Relaxed structures from a DFT study of N,N'-dimethyl-2,4-pentanediimine (enamine) adsorbed on α-cristobalite SiO2(101) with 4.9 single silanols per nm²

They can include metastable forms and reference structures, such as a clean host or a free molecule. Learned potentials proposed many of the starting structures, and made any amorphous part.

A slab (C7H30N2O64Si32), relaxed in r2SCAN+rVV10 with the first 40 atoms held:
135
Lattice="12.8567 0 0 -2.0524 12.6918 0 0 0 32" pbc="T T F"
H 7.08 2.814 5
H 3.353 5.987 5
H -0.375 9.16 5
H 8.755 12.333 5
H 1.73 0.184 5.474
H 10.859 3.357 5.474
H 7.132 6.53 5.474
H 3.405 9.703 5.474
O 5.86 1.102 6.332
O 2.133 4.275 6.332
O 11.262 7.448 6.332
O 7.535 10.621 6.332
Si 6.589 2.542 6.355
Si 2.862 5.715 6.355
Si -0.866 8.888 6.355
Si 8.264 12.061 6.355
Si 2.254 0.294 6.843
O 9.267 0.518 6.773
Si 11.383 3.467 6.843
O 5.539 3.691 6.773
Si 7.656 6.64 6.843
O 1.812 6.864 6.773
Si 3.929 9.813 6.843
O 10.941 10.037 6.773
O 0 2.816 6.898
O 9.129 5.989 6.898
O 5.402 9.162 6.898
O 1.675 12.335 6.898
Si 5.232 0.017 7.345
O 2.383 1.84 7.29
Si 1.505 3.19 7.345
O 11.512 5.013 7.29
Si 10.634 6.363 7.345
O 7.785 8.186 7.29
Si 6.907 9.536 7.345
O 4.058 11.358 7.29
O 7.806 2.577 7.414
O 4.078 5.75 7.414
O 0.351 8.923 7.414
O 9.48 12.096 7.414
Si 9.1 1.719 7.848
Si 5.376 4.893 7.85
O 10.408 2.669 7.867
O 6.681 5.846 7.864
Si 1.652 8.066 7.851
O 2.954 9.021 7.863
Si 10.778 11.24 7.858
O -0.772 12.189 7.863
O 5.251 0.654 8.827
O 1.555 3.806 8.832
O 10.658 6.964 8.843
O 6.957 10.179 8.821
O 8.846 1.154 9.339
O 5.167 4.328 9.347
O 1.473 7.5 9.353
O 10.577 10.701 9.371
O 0.106 2.132 10.245
O 5.528 8.463 10.196
O 1.746 11.674 10.235
Si 4.589 0.396 10.272
Si 0.897 3.545 10.279
O 9.227 5.305 10.314
Si 10.032 6.71 10.306
Si 6.286 9.892 10.251
O 3.583 1.599 10.638
O -0.118 4.765 10.586
O 9.019 7.926 10.64
O 5.236 11.07 10.585
Si 9.368 1.303 10.861
Si 5.676 4.513 10.872
Si 1.956 7.708 10.885
Si 11.048 10.896 10.911
O 10.839 0.661 10.983
O 7.139 3.864 11.052
O 3.437 7.11 11.119
O -0.336 10.274 11.125
O 9.492 2.848 11.324
O 5.815 6.074 11.277
O 2.051 9.273 11.279
O 5.76 0.374 11.39
Si 12.343 1.135 11.368
O 2.045 3.555 11.416
Si 8.671 4.238 11.402
O 11.203 6.721 11.42
Si 4.989 7.456 11.353
O 7.434 9.91 11.393
Si 1.208 10.647 11.374
O -1.711 12.445 11.36
Si 5.018 12.191 11.732
O 8.346 0.491 11.825
Si 3.387 2.728 11.792
O 4.631 3.757 11.839
Si -0.314 5.869 11.755
O 0.922 6.912 11.831
Si 8.762 9.061 11.762
O 10.012 10.079 11.856
O 12.409 1.924 12.772
O 5.215 8.185 12.801
O 1.384 11.342 12.839
O 8.841 4.914 12.872
H 6.121 8.146 13.138
H -0.448 4.155 13.166
O -0.47 5.123 13.183
O 8.414 8.347 13.189
H 4.939 10.513 13.205
H 2.288 11.409 13.171
O 4.725 11.453 13.157
H 2.946 1.137 13.28
O 3.27 2.043 13.255
H 8.785 7.468 13.329
H 11.767 1.634 13.519
H 9.248 4.372 13.57
H 7.787 12.152 13.626
H 9.474 11.944 14.105
H 8.092 0.548 14.449
C 8.518 12.371 14.411
N 10.744 1.109 14.623
C 9.73 1.821 15.044
C 8.375 1.211 15.265
H 12.207 2.274 15.26
H 8.193 11.857 15.322
H 7.611 1.975 15.389
H 1.459 3.219 15.377
C 9.876 3.206 15.378
H 0.766 4.837 15.425
H 11.595 5.906 15.42
N 12.256 3.253 15.527
H 8.972 3.736 15.652
C 11.071 3.858 15.655
C 0.688 3.833 15.84
C 11.065 5.272 16.134
H 8.391 0.601 16.174
H 10.046 5.636 16.241
H 0.871 3.875 16.919
H 11.575 5.361 17.096

A slab (C7H30N2O64Si32), relaxed in r2SCAN+rVV10 with the first 40 atoms held:
135
Lattice="12.8567 0 0 -2.0524 12.6918 0 0 0 32" pbc="T T F"
H 7.08 2.814 5
H 3.353 5.987 5
H -0.375 9.16 5
H 8.755 12.333 5
H 1.73 0.184 5.474
H 10.859 3.357 5.474
H 7.132 6.53 5.474
H 3.405 9.703 5.474
O 5.86 1.102 6.332
O 2.133 4.275 6.332
O 11.262 7.448 6.332
O 7.535 10.621 6.332
Si 6.589 2.542 6.355
Si 2.862 5.715 6.355
Si -0.866 8.888 6.355
Si 8.264 12.061 6.355
Si 2.254 0.294 6.843
O 9.267 0.518 6.773
Si 11.383 3.467 6.843
O 5.539 3.691 6.773
Si 7.656 6.64 6.843
O 1.812 6.864 6.773
Si 3.929 9.813 6.843
O 10.941 10.037 6.773
O 0 2.816 6.898
O 9.129 5.989 6.898
O 5.402 9.162 6.898
O 1.675 12.335 6.898
Si 5.232 0.017 7.345
O 2.383 1.84 7.29
Si 1.505 3.19 7.345
O 11.512 5.013 7.29
Si 10.634 6.363 7.345
O 7.785 8.186 7.29
Si 6.907 9.536 7.345
O 4.058 11.358 7.29
O 7.806 2.577 7.414
O 4.078 5.75 7.414
O 0.351 8.923 7.414
O 9.48 12.096 7.414
Si 10.778 11.238 7.848
Si 9.107 1.718 7.85
O 10.406 2.677 7.864
Si 5.378 4.895 7.853
O 6.682 5.846 7.864
Si 1.648 8.065 7.851
O 2.953 9.018 7.864
O -0.774 12.192 7.864
O 5.248 0.628 8.847
O 1.529 3.84 8.817
O 10.633 6.995 8.832
O 6.97 10.169 8.818
O 8.929 1.131 9.345
O 1.435 7.492 9.345
O 10.565 10.662 9.34
O 5.186 4.351 9.364
O 0.059 2.175 10.22
O 5.452 8.552 10.238
Si 6.277 9.949 10.249
Si 4.603 0.401 10.31
Si 0.848 3.589 10.251
O 9.195 5.377 10.315
Si 9.988 6.792 10.295
O 1.741 11.69 10.306
O 5.281 11.19 10.51
O -0.168 4.795 10.588
O 8.987 8.008 10.639
O 3.622 1.637 10.655
Si 9.397 1.35 10.878
Si 5.659 4.57 10.898
Si 1.935 7.686 10.873
Si 11.067 10.876 10.863
O 10.872 0.751 11.15
O 7.117 3.923 11.144
O 3.41 7.065 11.062
O -0.335 10.214 11.063
O 9.496 2.92 11.239
O -1.641 12.446 11.219
O 5.784 6.13 11.302
O 2.056 9.249 11.27
Si 12.425 1.122 11.358
O 2.007 3.595 11.375
Si 8.665 4.296 11.399
O 11.17 6.795 11.398
Si 4.935 7.504 11.366
O 7.411 9.95 11.396
Si 1.191 10.611 11.387
O 5.752 0.369 11.457
Si -0.379 5.913 11.746
Si 5.058 12.213 11.746
O 8.345 0.574 11.831
Si 3.346 2.783 11.768
O 0.904 6.894 11.837
Si 8.757 9.137 11.789
O 10.015 10.148 11.844
O 4.606 3.796 11.854
O -0.188 1.797 12.827
O 5.168 8.156 12.838
O 8.818 4.867 12.913
H 5.052 9.115 12.934
O 1.263 11.222 12.89
O 4.917 11.294 13.065
H 0.723 1.754 13.152
O 2.979 2.148 13.215
O -0.705 5.177 13.162
H 9.695 5.161 13.19
H -0.409 4.265 13.256
O 8.599 8.488 13.261
H 2.125 11.449 13.258
H 7.752 8.069 13.444
H 3.678 1.719 13.738
H 4.361 11.562 13.879
H 8.617 2.524 14.047
H 6.663 3.646 13.99
H 9.255 0.916 14.39
C 8.596 1.698 14.757
N 7.258 1.15 14.874
H 7.16 0.154 15.035
C 6.268 3.354 14.966
C 6.149 1.869 15.064
H 5.3 3.829 15.102
H 3.911 9.632 15.106
H 2.171 9.928 15.069
N 3.423 11.654 15.167
C 4.921 1.287 15.366
C 3.119 10.268 15.499
H 0.701 11.583 15.586
C 2.592 12.592 15.556
H 4.142 1.979 15.658
H 8.969 2.058 15.72
H 6.966 3.742 15.712
C 1.289 12.247 16.223
H 2.758 0.447 16.439
H 3.068 10.112 16.581
H 1.47 11.715 17.16

A slab (C7H30N2O64Si32), relaxed in r2SCAN+rVV10 with the first 40 atoms held:
135
Lattice="12.8567 0 0 -2.0524 12.6918 0 0 0 32" pbc="T T F"
H 7.08 2.814 5
H 3.353 5.987 5
H -0.375 9.16 5
H 8.755 12.333 5
H 1.73 0.184 5.474
H 10.859 3.357 5.474
H 7.132 6.53 5.474
H 3.405 9.703 5.474
O 5.86 1.102 6.332
O 2.133 4.275 6.332
O 11.262 7.448 6.332
O 7.535 10.621 6.332
Si 6.589 2.542 6.355
Si 2.862 5.715 6.355
Si -0.866 8.888 6.355
Si 8.264 12.061 6.355
Si 2.254 0.294 6.843
O 9.267 0.518 6.773
Si 11.383 3.467 6.843
O 5.539 3.691 6.773
Si 7.656 6.64 6.843
O 1.812 6.864 6.773
Si 3.929 9.813 6.843
O 10.941 10.037 6.773
O 0 2.816 6.898
O 9.129 5.989 6.898
O 5.402 9.162 6.898
O 1.675 12.335 6.898
Si 5.232 0.017 7.345
O 2.383 1.84 7.29
Si 1.505 3.19 7.345
O 11.512 5.013 7.29
Si 10.634 6.363 7.345
O 7.785 8.186 7.29
Si 6.907 9.536 7.345
O 4.058 11.358 7.29
O 7.806 2.577 7.414
O 4.078 5.75 7.414
O 0.351 8.923 7.414
O 9.48 12.096 7.414
Si 9.104 1.716 7.851
O 10.406 2.674 7.865
Si 5.379 4.895 7.857
O 6.683 5.846 7.863
Si 1.648 8.065 7.853
O 2.953 9.018 7.865
Si 10.78 11.239 7.853
O -0.774 12.194 7.863
O 5.257 0.656 8.827
O 1.541 3.828 8.824
O 10.627 7.002 8.828
O 6.94 10.176 8.819
O 8.908 1.117 9.338
O 5.192 4.351 9.368
O 1.428 7.499 9.351
O 10.601 10.68 9.36
O 0.042 2.177 10.212
O 5.498 8.495 10.237
O 1.764 11.66 10.228
Si 4.589 0.393 10.266
Si 0.849 3.581 10.252
O 9.18 5.375 10.295
Si 9.97 6.792 10.285
Si 6.264 9.921 10.255
O 3.556 1.588 10.607
O -0.16 4.798 10.572
O 8.977 8.014 10.63
O 5.232 11.131 10.552
Si 9.369 1.339 10.874
Si 5.642 4.556 10.914
Si 1.925 7.683 10.882
Si 11.07 10.903 10.895
O 10.847 0.745 11.134
O 3.395 7.064 11.077
O 9.477 2.912 11.212
O 7.109 3.934 11.172
O -0.318 10.291 11.154
O 5.744 6.107 11.343
O 2.038 9.243 11.292
O -1.667 12.473 11.267
O 5.739 0.405 11.405
Si 12.387 1.145 11.36
O 1.995 3.571 11.397
Si 8.663 4.294 11.391
O 11.16 6.796 11.382
Si 4.923 7.506 11.398
O 7.419 9.98 11.382
Si 1.235 10.64 11.378
Si 3.33 2.723 11.742
Si -0.397 5.907 11.729
Si 5.015 12.223 11.728
O 8.322 0.55 11.826
O 4.589 3.726 11.825
O 0.885 6.892 11.846
Si 8.749 9.144 11.78
O 10.021 10.137 11.852
O -0.255 1.866 12.813
O 5.12 8.307 12.784
O 1.48 11.344 12.833
O 8.889 4.88 12.891
O -0.746 5.149 13.131
H 9.801 5.087 13.139
H 4.996 10.51 13.143
H 2.396 11.312 13.145
O 4.704 11.435 13.122
H 0.645 1.816 13.164
O 3.02 2.003 13.176
H -0.503 4.217 13.193
O 8.546 8.48 13.244
H 3.304 1.085 13.265
H 7.679 8.076 13.376
H 4.583 8.005 13.637
H 6.975 4.058 14.148
H 1.979 8.881 14.289
H 1.098 6.797 14.501
H 5.465 3.215 14.554
H 3.559 4.387 14.593
C 4.04 5.346 14.73
C 6.14 4.014 14.849
N 3.672 7.701 14.807
C 5.412 5.318 14.892
C 3.195 6.479 14.881
H 8.145 5.821 15.02
C 2.775 8.82 15.041
H 3.349 9.746 14.996
H 1.501 5.168 15.064
N 6.141 6.423 15.138
C 1.744 6.223 15.166
H 5.588 7.268 15.253
C 7.49 6.397 15.671
H 7.867 7.417 15.71
H 6.562 3.774 15.83
H 2.294 8.772 16.023
H 1.506 6.531 16.188
H 7.528 5.974 16.681

A slab (C7H30N2O64Si32), relaxed in r2SCAN+rVV10 with the first 40 atoms held:
135
Lattice="12.8567 0 0 -2.0524 12.6918 0 0 0 32" pbc="T T F"
H 7.08 2.814 5
H 3.353 5.987 5
H -0.375 9.16 5
H 8.755 12.333 5
H 1.73 0.184 5.474
H 10.859 3.357 5.474
H 7.132 6.53 5.474
H 3.405 9.703 5.474
O 5.86 1.102 6.332
O 2.133 4.275 6.332
O 11.262 7.448 6.332
O 7.535 10.621 6.332
Si 6.589 2.542 6.355
Si 2.862 5.715 6.355
Si -0.866 8.888 6.355
Si 8.264 12.061 6.355
Si 2.254 0.294 6.843
O 9.267 0.518 6.773
Si 11.383 3.467 6.843
O 5.539 3.691 6.773
Si 7.656 6.64 6.843
O 1.812 6.864 6.773
Si 3.929 9.813 6.843
O 10.941 10.037 6.773
O 0 2.816 6.898
O 9.129 5.989 6.898
O 5.402 9.162 6.898
O 1.675 12.335 6.898
Si 5.232 0.017 7.345
O 2.383 1.84 7.29
Si 1.505 3.19 7.345
O 11.512 5.013 7.29
Si 10.634 6.363 7.345
O 7.785 8.186 7.29
Si 6.907 9.536 7.345
O 4.058 11.358 7.29
O 7.806 2.577 7.414
O 4.078 5.75 7.414
O 0.351 8.923 7.414
O 9.48 12.096 7.414
Si 9.104 1.716 7.851
O 10.406 2.674 7.865
Si 5.379 4.894 7.857
O 6.683 5.846 7.863
Si 1.648 8.065 7.853
O 2.953 9.017 7.866
Si 10.78 11.239 7.853
O -0.774 12.195 7.863
O 5.257 0.656 8.826
O 1.542 3.828 8.824
O 10.627 7.001 8.828
O 6.94 10.174 8.819
O 8.907 1.117 9.339
O 5.191 4.351 9.368
O 1.426 7.5 9.351
O 10.602 10.68 9.36
O 0.042 2.176 10.21
O 5.499 8.494 10.239
O 1.768 11.658 10.227
Si 4.59 0.392 10.265
Si 0.85 3.58 10.252
O 9.18 5.374 10.296
Si 9.97 6.791 10.285
Si 6.265 9.919 10.257
O 3.556 1.585 10.608
O -0.159 4.797 10.572
O 8.977 8.013 10.631
O 5.233 11.129 10.554
Si 9.369 1.339 10.874
Si 5.642 4.554 10.914
Si 1.924 7.681 10.881
Si 11.071 10.903 10.895
O 10.847 0.744 11.132
O 3.394 7.062 11.073
O 9.477 2.911 11.214
O 7.11 3.934 11.171
O -0.316 10.291 11.154
O 5.743 6.105 11.346
O 2.038 9.241 11.294
O -1.666 12.473 11.267
O 5.741 0.405 11.404
Si 12.387 1.145 11.358
O 1.995 3.569 11.398
Si 8.663 4.294 11.392
O 11.16 6.795 11.381
Si 4.922 7.504 11.398
O 7.42 9.978 11.383
Si 1.237 10.639 11.378
Si 3.33 2.72 11.743
Si -0.397 5.905 11.729
Si 5.016 12.222 11.729
O 8.324 0.549 11.827
O 4.589 3.724 11.826
O 0.885 6.89 11.846
Si 8.751 9.143 11.781
O 10.022 10.138 11.851
O -0.255 1.866 12.812
O 5.115 8.304 12.785
O 1.482 11.345 12.832
O 8.89 4.881 12.891
O -0.748 5.147 13.13
H 9.802 5.084 13.139
H 4.997 10.512 13.148
H 2.398 11.312 13.146
O 4.703 11.436 13.123
H 0.643 1.815 13.165
O 3.021 1.999 13.176
H -0.503 4.216 13.192
O 8.553 8.481 13.246
H 3.303 1.08 13.264
H 7.692 8.065 13.379
H 4.585 7.998 13.637
H 6.999 4.066 14.171
H 1.981 8.861 14.285
H 1.107 6.773 14.505
H 5.497 3.213 14.591
H 3.582 4.372 14.617
C 4.057 5.334 14.75
N 3.674 7.688 14.818
C 6.167 4.019 14.878
C 5.429 5.317 14.914
C 3.204 6.463 14.893
H 8.159 5.844 15.04
C 2.769 8.801 15.046
H 3.338 9.73 15.011
H 1.516 5.144 15.063
C 1.753 6.199 15.17
N 6.15 6.43 15.153
H 5.588 7.271 15.262
C 7.498 6.418 15.687
H 7.867 7.442 15.72
H 6.596 3.79 15.857
H 2.277 8.746 16.023
H 1.509 6.499 16.193
H 7.539 6.001 16.699

A slab (C7H30N2O64Si32), relaxed in r2SCAN+rVV10 with the first 40 atoms held:
135
Lattice="12.8567 0 0 -2.0524 12.6918 0 0 0 32" pbc="T T F"
H 7.08 2.814 5
H 3.353 5.987 5
H -0.375 9.16 5
H 8.755 12.333 5
H 1.73 0.184 5.474
H 10.859 3.357 5.474
H 7.132 6.53 5.474
H 3.405 9.703 5.474
O 5.86 1.102 6.332
O 2.133 4.275 6.332
O 11.262 7.448 6.332
O 7.535 10.621 6.332
Si 6.589 2.542 6.355
Si 2.862 5.715 6.355
Si -0.866 8.888 6.355
Si 8.264 12.061 6.355
Si 2.254 0.294 6.843
O 9.267 0.518 6.773
Si 11.383 3.467 6.843
O 5.539 3.691 6.773
Si 7.656 6.64 6.843
O 1.812 6.864 6.773
Si 3.929 9.813 6.843
O 10.941 10.037 6.773
O 0 2.816 6.898
O 9.129 5.989 6.898
O 5.402 9.162 6.898
O 1.675 12.335 6.898
Si 5.232 0.017 7.345
O 2.383 1.84 7.29
Si 1.505 3.19 7.345
O 11.512 5.013 7.29
Si 10.634 6.363 7.345
O 7.785 8.186 7.29
Si 6.907 9.536 7.345
O 4.058 11.358 7.29
O 7.806 2.577 7.414
O 4.078 5.75 7.414
O 0.351 8.923 7.414
O 9.48 12.096 7.414
Si 9.105 1.718 7.855
O 10.408 2.673 7.864
Si 5.377 4.896 7.854
O 6.684 5.844 7.864
Si 1.646 8.064 7.851
O 2.953 9.015 7.865
Si 10.78 11.239 7.852
O -0.774 12.194 7.863
O 5.259 0.639 8.834
O 1.543 3.827 8.824
O 10.646 6.989 8.832
O 6.958 10.165 8.825
O 1.408 7.494 9.344
O 8.905 1.155 9.358
O 5.173 4.364 9.369
O 10.593 10.676 9.353
O 0.074 2.137 10.199
O 5.491 8.463 10.177
O 1.772 11.635 10.246
Si 4.609 0.36 10.279
Si 0.86 3.552 10.252
O 9.22 5.308 10.265
Si 9.994 6.734 10.282
Si 6.286 9.878 10.259
O 3.584 1.562 10.625
O -0.163 4.75 10.592
O 8.975 7.931 10.637
O 5.255 11.082 10.577
Si 9.372 1.335 10.9
Si 5.637 4.545 10.909
Si 1.917 7.661 10.871
Si 11.066 10.877 10.889
O 3.392 7.032 11.02
O 10.857 0.746 11.121
O 7.108 3.931 11.134
O -0.32 10.259 11.125
O 9.463 2.893 11.318
Si 4.911 7.487 11.34
O 2.04 9.215 11.296
O -1.668 12.442 11.284
O 5.767 0.365 11.407
Si 12.401 1.124 11.356
O 2.011 3.546 11.391
Si 8.655 4.288 11.397
O 5.734 6.091 11.382
O 11.169 6.743 11.395
O 7.429 9.884 11.399
Si 1.229 10.607 11.385
Si -0.38 5.865 11.748
Si 5.037 12.18 11.748
O 8.344 0.509 11.836
Si 3.339 2.696 11.751
O 4.591 3.718 11.833
O 0.898 6.853 11.838
Si 8.774 9.066 11.786
O 10.01 10.107 11.829
O 5.069 8.361 12.69
O -0.243 1.86 12.802
O 1.441 11.301 12.847
O 8.82 4.986 12.863
H 4.939 10.453 13.146
O 4.751 11.405 13.149
H 0.648 1.791 13.171
O 3.018 1.995 13.187
H -0.486 4.174 13.203
O -0.693 5.116 13.161
H 9.722 5.056 13.202
O 8.653 8.387 13.249
H 3.346 1.098 13.317
H 8.362 7.47 13.281
H 2.306 11.164 13.254
H 2.667 5.185 13.503
H 5.231 7.957 13.573
H 5.066 4.602 14.022
C 2.533 5.407 14.567
H 1.498 5.711 14.711
C 5.373 5.069 14.959
H 6.456 5.166 14.965
N 3.393 6.484 15.001
H 2.71 4.492 15.135
C 4.718 6.398 15.153
H 3.03 7.437 15.173
H 3.619 11.158 15.428
C 5.472 7.52 15.477
H 6.534 7.376 15.618
H 5.82 10.77 15.571
N 3.652 9.043 15.663
H 5.083 4.385 15.762
C 4.929 8.82 15.777
H 2.069 10.382 15.809
C 3.142 10.355 16.004
H 6.932 9.527 16.165
C 5.906 9.885 16.206
H 3.291 10.592 17.065
H 5.689 10.209 17.228

A slab (C7H30N2O64Si32), relaxed in r2SCAN+rVV10 with the first 40 atoms held:
135
Lattice="12.8567 0 0 -2.0524 12.6918 0 0 0 32" pbc="T T F"
H 7.08 2.814 5
H 3.353 5.987 5
H -0.375 9.16 5
H 8.755 12.333 5
H 1.73 0.184 5.474
H 10.859 3.357 5.474
H 7.132 6.53 5.474
H 3.405 9.703 5.474
O 5.86 1.102 6.332
O 2.133 4.275 6.332
O 11.262 7.448 6.332
O 7.535 10.621 6.332
Si 6.589 2.542 6.355
Si 2.862 5.715 6.355
Si -0.866 8.888 6.355
Si 8.264 12.061 6.355
Si 2.254 0.294 6.843
O 9.267 0.518 6.773
Si 11.383 3.467 6.843
O 5.539 3.691 6.773
Si 7.656 6.64 6.843
O 1.812 6.864 6.773
Si 3.929 9.813 6.843
O 10.941 10.037 6.773
O 0 2.816 6.898
O 9.129 5.989 6.898
O 5.402 9.162 6.898
O 1.675 12.335 6.898
Si 5.232 0.017 7.345
O 2.383 1.84 7.29
Si 1.505 3.19 7.345
O 11.512 5.013 7.29
Si 10.634 6.363 7.345
O 7.785 8.186 7.29
Si 6.907 9.536 7.345
O 4.058 11.358 7.29
O 7.806 2.577 7.414
O 4.078 5.75 7.414
O 0.351 8.923 7.414
O 9.48 12.096 7.414
Si 9.109 1.719 7.85
O 10.404 2.681 7.863
Si 5.376 4.89 7.861
O 6.678 5.847 7.864
Si 1.648 8.065 7.86
O 2.955 9.017 7.865
Si 10.776 11.243 7.853
O -0.767 12.183 7.863
O 5.25 0.632 8.838
O 1.552 3.866 8.793
O 10.662 7.004 8.827
O 6.923 10.155 8.834
O 8.941 1.131 9.346
O 5.203 4.321 9.373
O 1.437 7.531 9.373
O 10.525 10.724 9.36
O 0.147 2.139 10.186
Si 0.868 3.582 10.219
O 9.142 5.362 10.198
Si 4.594 0.404 10.29
Si 9.98 6.75 10.26
O 5.454 8.495 10.261
Si 6.245 9.908 10.27
O 1.748 11.683 10.308
O -0.185 4.775 10.502
O 3.589 1.621 10.621
O 8.99 7.979 10.608
O 5.228 11.124 10.592
Si 9.454 1.365 10.867
Si 5.642 4.519 10.923
Si 1.866 7.697 10.928
Si 11.025 10.936 10.885
O -0.378 10.25 11.035
O 10.923 0.789 11.137
O 9.51 2.941 11.214
O 7.125 3.946 11.215
O 3.351 7.11 11.157
O 2.058 3.687 11.308
O 5.714 6.084 11.314
O -1.665 12.468 11.349
O 5.775 0.414 11.405
Si 8.686 4.315 11.353
O 11.114 6.698 11.414
Si 4.896 7.473 11.399
O 1.952 9.249 11.387
O 7.396 9.928 11.407
Si 1.14 10.645 11.404
Si 12.475 1.23 11.454
Si 3.301 2.757 11.747
Si -0.414 5.815 11.72
Si 8.745 9.101 11.747
Si 5.073 12.273 11.719
O 8.388 0.579 11.814
O 0.83 6.848 11.842
O 9.98 10.136 11.842
O 4.623 3.692 11.881
O -0.104 2 12.81
O 9.002 4.998 12.806
O 5.087 8.169 12.862
O 1.305 11.29 12.891
H -0.465 4.012 13.048
H 9.943 4.973 13.048
H 1.089 12.225 12.995
O 2.891 2.026 13.144
O -0.729 4.958 13.069
H 1.913 2.023 13.241
H 5.999 8.271 13.161
O 8.446 8.386 13.184
O 4.974 11.587 13.202
H 8.775 7.486 13.291
H 4.459 10.776 13.272
H 11.928 1.235 14.027
H 5.567 2.372 14.071
H 9.706 11.088 14.217
H -1.722 12.12 14.157
H 7.434 0.363 14.432
H 7.183 3.976 14.488
H 7.11 11.419 14.537
N 11.46 0.464 14.572
H 5.253 0.718 14.597
C 10.197 11.945 14.68
N 7.229 1.284 14.797
C 5.816 1.621 14.823
H 10.248 2.682 14.762
C 10.184 0.57 14.899
C 9.575 1.838 14.86
C 8.224 2.157 14.961
C 7.821 3.562 15.27
H 8.692 4.2 15.378
C 7.437 12.03 15.384
H 10.419 11.706 15.724
H 5.507 1.991 15.803
H 8.115 11.421 15.98
H 6.565 12.274 15.986
H 7.25 3.58 16.201

A slab (C7H30N2O64Si32), relaxed in r2SCAN+rVV10 with the first 40 atoms held:
135
Lattice="12.8567 0 0 -2.0524 12.6918 0 0 0 32" pbc="T T F"
H 7.08 2.814 5
H 3.353 5.987 5
H -0.375 9.16 5
H 8.755 12.333 5
H 1.73 0.184 5.474
H 10.859 3.357 5.474
H 7.132 6.53 5.474
H 3.405 9.703 5.474
O 5.86 1.102 6.332
O 2.133 4.275 6.332
O 11.262 7.448 6.332
O 7.535 10.621 6.332
Si 6.589 2.542 6.355
Si 2.862 5.715 6.355
Si -0.866 8.888 6.355
Si 8.264 12.061 6.355
Si 2.254 0.294 6.843
O 9.267 0.518 6.773
Si 11.383 3.467 6.843
O 5.539 3.691 6.773
Si 7.656 6.64 6.843
O 1.812 6.864 6.773
Si 3.929 9.813 6.843
O 10.941 10.037 6.773
O 0 2.816 6.898
O 9.129 5.989 6.898
O 5.402 9.162 6.898
O 1.675 12.335 6.898
Si 5.232 0.017 7.345
O 2.383 1.84 7.29
Si 1.505 3.19 7.345
O 11.512 5.013 7.29
Si 10.634 6.363 7.345
O 7.785 8.186 7.29
Si 6.907 9.536 7.345
O 4.058 11.358 7.29
O 7.806 2.577 7.414
O 4.078 5.75 7.414
O 0.351 8.923 7.414
O 9.48 12.096 7.414
Si 9.109 1.719 7.85
O 10.405 2.681 7.863
Si 5.376 4.889 7.861
O 6.678 5.847 7.864
Si 1.648 8.065 7.86
O 2.955 9.017 7.865
Si 10.777 11.243 7.852
O -0.767 12.183 7.863
O 5.25 0.632 8.838
O 1.553 3.865 8.793
O 10.663 7.005 8.827
O 6.922 10.154 8.835
O 8.942 1.133 9.347
O 5.203 4.318 9.372
O 1.437 7.529 9.373
O 10.528 10.723 9.36
O 0.149 2.138 10.186
Si 0.87 3.581 10.219
O 9.143 5.361 10.194
Si 4.594 0.404 10.29
Si 9.98 6.749 10.259
O 5.452 8.496 10.267
Si 6.245 9.908 10.272
O 1.749 11.681 10.308
O -0.184 4.774 10.503
O 3.588 1.619 10.622
O 8.99 7.977 10.608
O 5.23 11.126 10.594
Si 9.457 1.366 10.868
Si 5.644 4.516 10.921
Si 1.868 7.694 10.927
Si 11.027 10.935 10.886
O -0.376 10.249 11.039
O 10.925 0.789 11.138
O 9.512 2.942 11.216
O 7.126 3.943 11.211
O 3.352 7.104 11.155
O 2.06 3.687 11.308
O 5.716 6.082 11.31
O -1.664 12.467 11.349
O 5.776 0.415 11.404
Si 8.687 4.315 11.35
O 11.113 6.696 11.413
Si 4.896 7.469 11.401
O 1.955 9.247 11.384
O 7.398 9.927 11.408
Si 1.144 10.642 11.404
Si 12.478 1.229 11.455
Si 3.303 2.756 11.747
Si -0.413 5.814 11.72
Si 8.746 9.099 11.747
Si 5.074 12.276 11.72
O 8.391 0.58 11.815
O 0.83 6.848 11.841
O 9.981 10.135 11.841
O 4.626 3.69 11.881
O -0.098 1.998 12.81
O 9 5.003 12.802
O 5.082 8.157 12.867
O 1.317 11.285 12.891
H -0.463 4.011 13.048
H 9.939 4.975 13.047
H 1.097 12.218 12.998
O 2.894 2.027 13.146
O -0.727 4.957 13.069
H 1.916 2.022 13.242
H 5.993 8.273 13.163
O 8.45 8.384 13.184
O 4.977 11.59 13.203
H 8.77 7.48 13.287
H 4.421 10.806 13.282
H 11.956 1.217 14.029
H 5.602 2.354 14.065
H 9.738 11.069 14.213
H -1.69 12.101 14.157
H 7.462 0.348 14.438
H 7.224 3.961 14.485
H 7.137 11.401 14.532
N 11.491 0.444 14.573
H 5.284 0.708 14.611
C 10.228 11.924 14.679
N 7.26 1.269 14.806
C 5.848 1.612 14.827
H 10.283 2.661 14.766
C 10.215 0.549 14.899
C 9.608 1.819 14.863
C 8.257 2.141 14.966
C 7.856 3.546 15.272
H 8.726 4.184 15.386
C 7.465 12.009 15.38
H 10.451 11.683 15.722
H 5.541 1.994 15.801
H 8.142 11.398 15.976
H 6.594 12.254 15.983
H 7.277 3.567 16.199
